Relaxed point defects in HfC5Mo3Sc (P63mc)

Each is one defect in a periodic cell, named by the atoms that it adds and removes. Nearby atoms may have rearranged, and its site needn't be the most stable one. Unless it was free, the lattice is the bulk crystal's, which may come from another functional.

Cu in place of one Sc atom (C70CuHf14Mo42Sc13), relaxed in r2SCAN:
140
Lattice="-7.7028 -2.6683 0 6.1622 -5.3367 0 0 0 26.6053" pbc="T T T"
Hf -1.537 -6.224 0.003
Hf 1.545 -6.225 -0.001
Hf -3.077 -3.556 -0.001
Hf -1.537 -0.888 -0.001
C 0.008 -7.115 1.37
C -4.617 -4.447 1.368
C -1.537 -4.441 1.37
C 1.543 -4.445 1.367
C 4.622 -4.449 1.37
C -3.077 -1.777 1.375
C 0.005 -1.776 1.367
Mo 0.005 -5.33 2.65
Mo 1.544 -2.667 2.65
Mo -3.082 -5.336 2.65
Mo 3.08 -5.338 2.659
Mo -7.696 -2.67 2.65
Mo -4.613 -2.669 2.659
Mo -1.537 -2.661 2.659
C -0.035 -7.094 3.865
C -1.535 -4.489 3.865
C -4.616 -4.442 3.884
C 1.546 -4.449 3.885
C 4.662 -4.422 3.864
C -3.078 -1.777 3.891
C -0.001 -1.777 3.884
Cu -1.538 -6.224 5.303
Sc 1.503 -6.227 5.289
Sc -3.056 -3.591 5.289
Sc -0.018 -3.592 5.282
Sc 3.126 -3.557 5.283
Sc -6.18 -3.519 5.282
Sc -1.519 -0.851 5.289
C 3.079 -5.33 6.728
C -4.621 -2.673 6.728
C -1.532 -2.665 6.728
C 1.543 -2.667 6.718
C -1.546 -7.958 6.76
C -3.036 -5.351 6.76
C -0.032 -5.364 6.761
Mo -4.634 -4.438 7.929
Mo 1.556 -4.437 7.929
Mo 0.002 -1.793 7.929
Mo 0.012 -7.117 7.953
Mo 4.616 -4.453 7.953
Mo -1.542 -4.436 7.953
Mo -3.079 -1.777 7.958
C -3.085 -5.334 9.295
C 0.005 -5.333 9.295
C 3.079 -5.333 9.298
C -4.622 -2.672 9.298
C -1.535 -2.666 9.298
C 1.541 -2.667 9.289
C 0.001 -0.004 9.295
Mo -1.54 -6.226 10.606
Mo 1.539 -6.225 10.606
Mo -6.162 -3.559 10.607
Mo -3.081 -3.559 10.606
Mo 0.002 -3.557 10.606
Mo 3.08 -3.557 10.607
Mo -1.539 -0.888 10.607
C -3.082 -5.338 11.88
C -0.001 -5.335 11.88
C 3.081 -5.337 11.88
C -7.701 -2.668 11.88
C -4.621 -2.668 11.88
C -1.54 -2.668 11.88
C 1.541 -2.668 11.879
Hf 0 -7.115 13.287
Hf -4.621 -4.447 13.289
Hf -1.54 -4.447 13.287
Hf 1.54 -4.447 13.289
Hf 4.622 -4.447 13.287
Hf -3.081 -1.779 13.288
Hf 0 -1.778 13.289
C -1.541 -6.226 14.657
C 1.541 -6.226 14.657
C -6.162 -3.557 14.657
C -3.081 -3.558 14.657
C 0 -3.558 14.657
C 3.081 -3.558 14.657
C -1.541 -0.889 14.657
Mo -3.081 -5.337 15.94
Mo 0 -5.337 15.94
Mo 3.081 -5.337 15.94
Mo -4.622 -2.668 15.94
Mo -1.541 -2.668 15.94
Mo 1.541 -2.668 15.94
Mo 0 0 15.94
C -1.54 -6.226 17.173
C 1.541 -6.226 17.173
C -6.162 -3.558 17.173
C -3.081 -3.558 17.173
C 0 -3.558 17.173
C 3.081 -3.558 17.173
C -1.54 -0.889 17.173
Sc 0 -7.115 18.591
Sc -4.621 -4.447 18.591
Sc -1.54 -4.447 18.591
Sc 1.541 -4.447 18.591
Sc 4.622 -4.447 18.591
Sc -3.081 -1.779 18.591
Sc 0.001 -1.779 18.591
C -3.081 -5.336 20.04
C 0.001 -5.336 20.04
C 3.082 -5.336 20.04
C -4.621 -2.668 20.04
C -1.54 -2.668 20.04
C 1.541 -2.668 20.039
C 0 0 20.04
Mo -1.539 -6.226 21.265
Mo 1.542 -6.225 21.265
Mo -6.161 -3.558 21.265
Mo -3.08 -3.557 21.265
Mo 0.002 -3.557 21.265
Mo 3.082 -3.557 21.265
Mo -1.539 -0.889 21.265
C -3.079 -5.335 22.613
C 0.003 -5.335 22.613
C 3.084 -5.335 22.614
C -7.7 -2.667 22.613
C -4.619 -2.667 22.614
C -1.538 -2.667 22.614
C 1.543 -2.667 22.613
Mo 0.003 -7.114 23.924
Mo -4.618 -4.445 23.924
Mo -1.537 -4.446 23.924
Mo 1.544 -4.446 23.924
Mo 4.625 -4.445 23.924
Mo -3.078 -1.777 23.925
Mo 0.004 -1.777 23.924
C -1.538 -8.003 25.199
C -3.076 -5.335 25.199
C 0.003 -5.336 25.199
C 3.085 -5.335 25.198
C -4.618 -2.667 25.198
C -1.537 -2.667 25.198
C 1.544 -2.667 25.197
Hf -6.159 -3.556 26.602
Hf 0.004 -3.557 26.602
Hf 3.085 -3.556 26.603

Cu in place of one Hf atom (C70CuHf13Mo42Sc14), relaxed in r2SCAN:
140
Lattice="-7.7028 -2.6683 0 6.1622 -5.3367 0 0 0 26.6053" pbc="T T T"
C -0.031 -7.099 1.381
C -1.54 -4.482 1.381
C 1.536 -4.45 1.353
C -4.617 -4.449 1.353
C 4.651 -4.429 1.381
C -3.081 -1.779 1.358
C -0.001 -1.773 1.353
Mo -3.082 -5.339 2.645
Mo -0.001 -5.334 2.645
Mo -7.7 -2.668 2.645
Mo 1.541 -2.668 2.643
Mo 3.068 -5.341 2.659
Mo -4.612 -2.678 2.659
Mo -1.538 -2.655 2.659
C 0.007 -7.121 3.866
C 4.614 -4.451 3.866
C -4.619 -4.45 3.871
C -1.54 -4.439 3.866
C 1.537 -4.448 3.871
C -3.081 -1.779 3.873
C 0.001 -1.775 3.871
Sc -1.541 -6.226 5.283
Sc 1.54 -6.224 5.293
Sc -6.162 -3.558 5.292
Sc -3.082 -3.559 5.293
Sc 0 -3.557 5.292
Sc 3.081 -3.558 5.292
Sc -1.539 -0.89 5.293
C -1.54 -8.003 6.732
C -3.08 -5.338 6.732
C -0.002 -5.337 6.732
C 3.082 -5.336 6.733
C -4.622 -2.668 6.733
C -1.54 -2.669 6.733
C 1.541 -2.668 6.733
Mo -0.001 -7.114 7.953
Mo -4.62 -4.447 7.954
Mo -1.541 -4.448 7.953
Mo 1.54 -4.449 7.954
Mo 4.623 -4.447 7.953
Mo -3.081 -1.779 7.957
Mo -0.001 -1.778 7.954
C -3.081 -5.337 9.302
C 0 -5.336 9.302
C 3.081 -5.337 9.302
C -4.621 -2.668 9.302
C -1.541 -2.668 9.302
C 1.541 -2.668 9.301
C 0 0 9.302
Mo -1.541 -6.226 10.613
Mo 1.541 -6.226 10.614
Mo -6.162 -3.558 10.613
Mo -3.081 -3.558 10.614
Mo 0 -3.558 10.613
Mo 3.081 -3.558 10.613
Mo -1.541 -0.89 10.614
C -3.081 -5.337 11.886
C 0 -5.336 11.886
C 3.081 -5.337 11.886
C -4.622 -2.668 11.886
C -1.541 -2.668 11.886
C 1.541 -2.668 11.885
C 0 0 11.886
Hf 0 -7.116 13.293
Hf -4.622 -4.447 13.293
Hf -1.541 -4.447 13.293
Hf 1.541 -4.447 13.293
Hf 4.622 -4.447 13.293
Hf -3.081 -1.779 13.294
Hf 0 -1.779 13.293
C -1.541 -6.226 14.661
C 1.541 -6.226 14.661
C -6.162 -3.558 14.661
C -3.081 -3.558 14.661
C 0 -3.558 14.661
C 3.081 -3.558 14.661
C -1.541 -0.889 14.661
Mo -3.081 -5.337 15.943
Mo 0 -5.337 15.943
Mo 3.081 -5.336 15.943
Mo -4.622 -2.669 15.943
Mo -1.54 -2.668 15.943
Mo 1.541 -2.668 15.942
Mo 0 0 15.943
C -1.541 -6.226 17.176
C 1.54 -6.226 17.176
C -6.162 -3.558 17.177
C -3.081 -3.558 17.176
C 0 -3.558 17.177
C 3.081 -3.558 17.177
C -1.54 -0.889 17.176
Sc 0 -7.115 18.594
Sc -4.622 -4.447 18.593
Sc -1.541 -4.448 18.594
Sc 1.54 -4.447 18.593
Sc 4.622 -4.447 18.594
Sc -3.081 -1.779 18.592
Sc 0 -1.779 18.593
C -3.082 -5.336 20.039
C 0.001 -5.336 20.039
C 3.081 -5.338 20.039
C -4.621 -2.668 20.039
C -1.541 -2.668 20.039
C 1.541 -2.668 20.04
C 0 -0.001 20.039
Mo -1.541 -6.226 21.27
Mo 1.544 -6.226 21.272
Mo -6.162 -3.556 21.271
Mo -3.083 -3.555 21.272
Mo -0.001 -3.559 21.271
Mo 3.083 -3.559 21.271
Mo -1.542 -0.892 21.272
C -3.083 -5.335 22.607
C 0.003 -5.336 22.607
C 3.084 -5.333 22.608
C -4.626 -2.668 22.608
C -1.539 -2.673 22.608
C 1.541 -2.668 22.605
C 0 -0.003 22.607
Mo -0.005 -7.111 23.912
Mo -1.542 -4.454 23.912
Mo -4.634 -4.437 23.904
Mo 1.556 -4.442 23.904
Mo 4.628 -4.445 23.912
Mo -3.081 -1.779 23.919
Mo -0.003 -1.795 23.904
C -1.541 -7.978 25.171
C -0.023 -5.351 25.171
C -3.057 -5.35 25.171
C 3.086 -5.334 25.194
C -4.627 -2.665 25.194
C -1.541 -2.674 25.194
C 1.541 -2.668 25.186
Cu -1.541 -6.226 26.561
Hf 1.487 -6.231 26.6
Hf -3.05 -3.602 26.6
Hf -0.025 -3.606 26.6
Hf 3.135 -3.555 26.6
Hf -6.192 -3.512 26.6
Hf -1.518 -0.84 26.6

Cu in place of one Mo atom (C70CuHf14Mo41Sc14), relaxed in r2SCAN:
140
Lattice="-7.7028 -2.6683 0 6.1622 -5.3367 0 0 0 26.6053" pbc="T T T"
C 0 -7.113 1.352
C -4.623 -4.447 1.355
C -1.543 -4.448 1.352
C 1.542 -4.447 1.355
C 4.624 -4.449 1.352
C -3.081 -1.779 1.353
C 0 -1.78 1.355
Mo -3.081 -5.337 2.636
Mo -0.001 -5.337 2.636
Mo 3.082 -5.337 2.637
Mo -7.703 -2.668 2.636
Mo -4.622 -2.668 2.637
Mo -1.541 -2.669 2.637
Mo 1.541 -2.668 2.639
C 0 -7.115 3.869
C -4.621 -4.447 3.869
C -1.541 -4.448 3.869
C 1.54 -4.448 3.869
C 4.622 -4.447 3.869
C -3.081 -1.779 3.868
C -0.001 -1.778 3.869
Sc -1.541 -6.226 5.286
Sc 1.54 -6.226 5.286
Sc -6.162 -3.558 5.286
Sc -3.081 -3.558 5.286
Sc 0 -3.558 5.286
Sc 3.081 -3.558 5.286
Sc -1.541 -0.889 5.286
C -3.081 -5.337 6.733
C 0 -5.337 6.733
C 3.081 -5.337 6.733
C -4.622 -2.668 6.733
C -1.541 -2.668 6.733
C 1.541 -2.668 6.734
C 0 0 6.733
Mo 0 -7.115 7.958
Mo -4.622 -4.447 7.958
Mo -1.541 -4.447 7.958
Mo 1.541 -4.447 7.958
Mo 4.622 -4.447 7.958
Mo -3.081 -1.779 7.959
Mo 0 -1.779 7.958
C -3.081 -5.337 9.305
C 0 -5.337 9.305
C 3.081 -5.337 9.305
C -4.622 -2.668 9.305
C -1.541 -2.668 9.305
C 1.541 -2.668 9.305
C 0 0 9.305
Mo -1.541 -6.226 10.615
Mo 1.54 -6.226 10.615
Mo -6.162 -3.558 10.615
Mo -3.081 -3.558 10.615
Mo 0 -3.558 10.615
Mo 3.081 -3.558 10.615
Mo -1.54 -0.889 10.615
C -3.081 -5.337 11.889
C 0 -5.337 11.889
C 3.081 -5.337 11.889
C -4.622 -2.668 11.889
C -1.541 -2.669 11.889
C 1.541 -2.668 11.889
C 0 0 11.889
Hf 0 -7.116 13.299
Hf -4.622 -4.447 13.297
Hf -1.54 -4.447 13.299
Hf 1.54 -4.447 13.297
Hf 4.622 -4.447 13.299
Hf -3.081 -1.779 13.296
Hf 0 -1.779 13.297
C -1.541 -6.226 14.668
C 1.54 -6.225 14.665
C -6.163 -3.556 14.666
C -3.081 -3.559 14.665
C -0.001 -3.559 14.666
C 3.083 -3.558 14.666
C -1.54 -0.889 14.665
Mo -3.078 -5.336 15.949
Mo -0.001 -5.339 15.949
Mo 3.081 -5.338 15.943
Mo 6.16 -5.334 15.949
Mo -4.62 -2.667 15.943
Mo -1.542 -2.668 15.943
Mo 1.541 -2.668 15.94
C -1.541 -6.226 17.2
C 1.54 -6.229 17.186
C -6.162 -3.556 17.184
C -3.078 -3.557 17.186
C -0.002 -3.558 17.184
C 3.082 -3.559 17.184
C -1.542 -0.887 17.186
Sc 0.004 -7.117 18.607
Sc 4.618 -4.45 18.607
Sc -4.634 -4.438 18.574
Sc -1.542 -4.443 18.607
Sc 1.555 -4.441 18.574
Sc -3.081 -1.779 18.593
Sc -0.002 -1.794 18.574
C 3.09 -5.328 20.05
C -4.633 -2.665 20.05
C -1.538 -2.68 20.05
C 1.541 -2.668 20.018
C -3.131 -5.298 20.065
C 0.058 -5.312 20.065
C -0.008 -0.063 20.065
Cu -1.541 -6.226 20.998
Mo 1.523 -6.194 21.274
Mo -6.188 -3.584 21.28
Mo -3.1 -3.589 21.274
Mo 0.035 -3.567 21.28
Mo 3.071 -3.523 21.28
Mo -1.504 -0.89 21.274
C 3.113 -5.329 22.602
C -1.55 -2.7 22.602
C 1.541 -2.668 22.641
C -4.644 -2.645 22.602
C -3.161 -5.295 22.663
C 0.076 -5.288 22.663
C 0.004 -0.09 22.663
Mo -0.005 -7.108 23.878
Mo -1.544 -4.456 23.878
Mo -4.64 -4.434 23.933
Mo 1.561 -4.438 23.933
Mo 4.631 -4.446 23.878
Mo -3.081 -1.779 23.915
Mo -0.002 -1.801 23.933
C -1.543 -8.001 25.176
C -3.076 -5.337 25.176
C -0.003 -5.341 25.176
C 3.095 -5.338 25.184
C -4.627 -2.655 25.184
C -1.549 -2.68 25.184
C 1.541 -2.668 25.207
Hf -1.541 -6.226 26.58
Hf 1.541 -6.224 26.589
Hf -6.164 -3.556 26.593
Hf -3.083 -3.559 26.589
Hf -0.001 -3.56 26.593
Hf 3.083 -3.557 26.593
Hf -1.539 -0.891 26.589

Cu in place of one C atom (C69CuHf14Mo42Sc14), relaxed in r2SCAN:
140
Lattice="-7.7028 -2.6683 0 6.1622 -5.3367 0 0 0 26.6053" pbc="T T T"
C -0.002 -7.119 1.354
C -4.621 -4.446 1.356
C -1.542 -4.447 1.356
C 1.541 -4.447 1.354
C 4.626 -4.447 1.354
C -3.08 -1.78 1.356
C -0.002 -1.775 1.354
Mo -3.08 -5.338 2.634
Mo -0.005 -5.345 2.631
Mo 3.091 -5.337 2.631
Mo -4.624 -2.668 2.634
Mo -1.54 -2.667 2.634
Mo 1.536 -2.66 2.631
Mo 0 0 2.644
C 1.541 -4.447 3.849
C -0.006 -7.118 3.874
C -1.542 -4.463 3.871
C 4.627 -4.451 3.874
C -4.634 -4.438 3.871
C -3.067 -1.772 3.871
C 0.001 -1.772 3.874
Sc 1.547 -6.222 5.234
Sc 0 -3.565 5.234
Sc 3.075 -3.554 5.234
Sc -1.542 -6.218 5.294
Sc -6.154 -3.56 5.294
Sc -3.081 -3.558 5.259
Sc -1.547 -0.895 5.294
C -3.111 -5.314 6.692
C 0.015 -5.324 6.687
C 3.063 -5.33 6.687
C -4.587 -2.654 6.692
C -1.545 -2.705 6.692
C 1.544 -2.688 6.687
C 0 0 7.031
Mo 0.212 -6.992 7.884
Mo 1.541 -4.447 7.948
Mo 4.409 -4.325 7.884
Mo 0.001 -2.024 7.884
Mo -1.564 -4.465 7.977
Mo -4.625 -4.418 7.977
Mo -3.054 -1.79 7.977
Cu 0 0 9.127
C -3.094 -5.292 9.308
C 0.013 -5.299 9.325
C 3.042 -5.344 9.325
C -4.577 -2.679 9.308
C -1.572 -2.702 9.308
C 1.567 -2.699 9.325
Mo 1.514 -6.22 10.626
Mo -1.544 -6.081 10.646
Mo -6.035 -3.627 10.646
Mo 3.089 -3.583 10.626
Mo 0.018 -3.538 10.626
Mo -1.664 -0.965 10.646
Mo -3.081 -3.558 10.651
C 0 0 11.753
C -3.092 -5.324 11.926
C 0.005 -5.311 11.918
C 3.056 -5.345 11.918
C -4.605 -2.665 11.926
C -1.546 -2.684 11.926
C 1.56 -2.686 11.918
Hf -0.009 -7.12 13.273
Hf 4.63 -4.453 13.273
Hf -4.619 -4.449 13.325
Hf -1.54 -4.444 13.325
Hf 1.541 -4.447 13.318
Hf -3.084 -1.78 13.325
Hf 0.001 -1.769 13.273
C -1.541 -6.234 14.665
C 1.528 -6.233 14.673
C -6.169 -3.553 14.665
C -3.081 -3.558 14.686
C 3.093 -3.565 14.673
C 0.001 -3.543 14.673
C -1.533 -0.886 14.665
Mo 0 0 15.948
Mo -3.078 -5.342 15.957
Mo -0.002 -5.339 15.954
Mo 3.083 -5.337 15.954
Mo -4.628 -2.668 15.957
Mo -1.537 -2.663 15.957
Mo 1.54 -2.666 15.954
C -1.539 -6.228 17.182
C 1.54 -6.226 17.183
C -6.164 -3.558 17.182
C -3.081 -3.558 17.184
C 0.001 -3.557 17.183
C 3.081 -3.559 17.183
C -1.54 -0.888 17.182
Sc 0 -7.116 18.598
Sc -4.622 -4.447 18.598
Sc -1.541 -4.447 18.598
Sc 1.541 -4.447 18.597
Sc 4.622 -4.447 18.598
Sc -3.081 -1.779 18.598
Sc 0 -1.779 18.598
C -3.081 -5.337 20.04
C 0 -5.336 20.041
C 3.081 -5.337 20.041
C -4.622 -2.669 20.04
C -1.541 -2.668 20.04
C 1.541 -2.668 20.041
C 0 0 20.041
Mo -1.541 -6.226 21.262
Mo 1.541 -6.226 21.264
Mo -6.162 -3.558 21.262
Mo -3.081 -3.558 21.264
Mo 0 -3.558 21.264
Mo 3.081 -3.558 21.264
Mo -1.541 -0.89 21.262
C -3.081 -5.337 22.608
C 0 -5.337 22.609
C 3.081 -5.337 22.609
C -4.622 -2.668 22.608
C -1.54 -2.668 22.608
C 1.541 -2.668 22.609
C 0 0 22.608
Mo 0 -7.116 23.916
Mo -4.622 -4.447 23.916
Mo -1.541 -4.447 23.916
Mo 1.541 -4.447 23.917
Mo 4.622 -4.447 23.916
Mo -3.081 -1.779 23.916
Mo 0 -1.779 23.916
C -3.081 -5.337 25.189
C 0 -5.337 25.189
C 3.081 -5.336 25.189
C -4.621 -2.668 25.189
C -1.541 -2.669 25.189
C 1.54 -2.669 25.189
C 0 0 25.188
Hf -1.54 -6.226 26.592
Hf 1.541 -6.226 26.593
Hf -6.162 -3.558 26.592
Hf -3.081 -3.558 26.593
Hf 0 -3.558 26.593
Hf 3.081 -3.558 26.593
Hf -1.541 -0.889 26.592
